Relaxed structures: InAs/In0.25Al0.75As0.5Sb0.5 on InP(001)

Each layer is strained to the substrate's lattice, and an alloy is one quasirandom cell.

A superlattice of the two layers (Al18As34In30Sb14), relaxed in r2SCAN:
96
Lattice="8.3226 0 0 0 8.3226 0 0 0 37.2786" pbc="T T T"
In 4.172 4.253 0.832
In 4.147 8.26 0.815
In 8.304 4.2 0.859
In 0.014 8.294 0.889
As 2.085 4.2 2.403
As 6.23 4.186 2.425
As 2.101 8.298 2.435
As 6.221 8.313 2.405
In 2.096 2.096 3.956
In 6.224 2.081 3.968
In 2.079 6.238 4.022
In 6.24 6.255 4.005
As 0.002 2.085 5.521
As 4.157 2.086 5.555
As 4.165 6.242 5.578
As 8.316 6.245 5.573
In 0 0.017 7.116
In 4.161 0.008 7.131
In 8.321 4.15 7.12
In 4.163 4.158 7.137
As 2.075 0.003 8.692
As 6.248 0.003 8.693
As 2.075 4.157 8.696
As 6.247 4.156 8.699
In 2.075 2.076 10.265
In 6.249 2.078 10.267
In 2.077 6.244 10.261
In 6.248 6.242 10.264
As 0.001 2.078 11.842
As 4.162 2.069 11.819
As 0.003 6.237 11.841
As 4.161 6.246 11.829
In 4.169 0.003 13.405
In 4.155 4.15 13.377
In 0.008 4.157 13.415
In 8.319 8.319 13.41
As 2.084 0.011 14.969
As 6.243 0.002 14.988
As 2.1 4.135 14.974
As 6.224 4.149 14.951
In 6.241 2.093 16.548
In 2.111 6.24 16.507
In 6.217 6.22 16.524
In 2.089 2.067 16.572
As 0.012 6.156 18.043
As 8.316 2.143 18.133
As 4.153 6.248 18.144
As 4.177 2.051 18.165
Al 0.022 4.19 19.476
Al 4.149 4.154 19.458
Al 4.214 8.304 19.525
In 8.275 8.269 19.59
Sb 6.235 4.249 21.02
As 6.115 8.201 21.042
Sb 2.098 4.172 21.107
Sb 2.193 8.322 21.202
In 6.224 1.971 22.574
Al 6.127 6.34 22.614
Al 2.089 2.112 22.736
Al 2.201 6.222 22.758
As 4.212 6.275 24.167
Sb 8.282 6.275 24.151
Sb 0.024 2.04 24.341
Sb 4.13 2.063 24.355
Al 4.271 4.334 25.664
Al 8.192 4.222 25.78
Al 4.164 8.158 25.769
Al 0.009 8.243 25.888
Sb 2.115 4.282 27.17
As 6.186 4.31 27.181
As 2.123 8.154 27.185
As 6.209 8.183 27.177
In 6.143 2.085 28.588
In 2.206 1.968 28.686
Al 6.215 6.25 28.701
Al 2.105 6.328 28.799
As 8.301 6.22 30.056
As 4.184 6.281 30.158
As 4.212 2.04 30.347
Sb 8.303 2.135 30.287
Al 4.153 4.205 31.541
Al 0.019 4.368 31.642
Al 4.246 8.271 31.666
In 8.222 8.161 31.814
Sb 2.121 4.252 33.221
Sb 6.209 4.322 33.152
As 6.076 8.165 33.276
Sb 2.205 8.281 33.329
In 6.231 2.025 34.681
Al 2.081 2.13 34.776
Al 6.079 6.315 34.866
Al 2.228 6.236 34.96
Sb 8.29 6.264 36.31
Sb 0.054 2.072 36.399
Sb 4.097 2.106 36.411
As 4.183 6.248 36.414
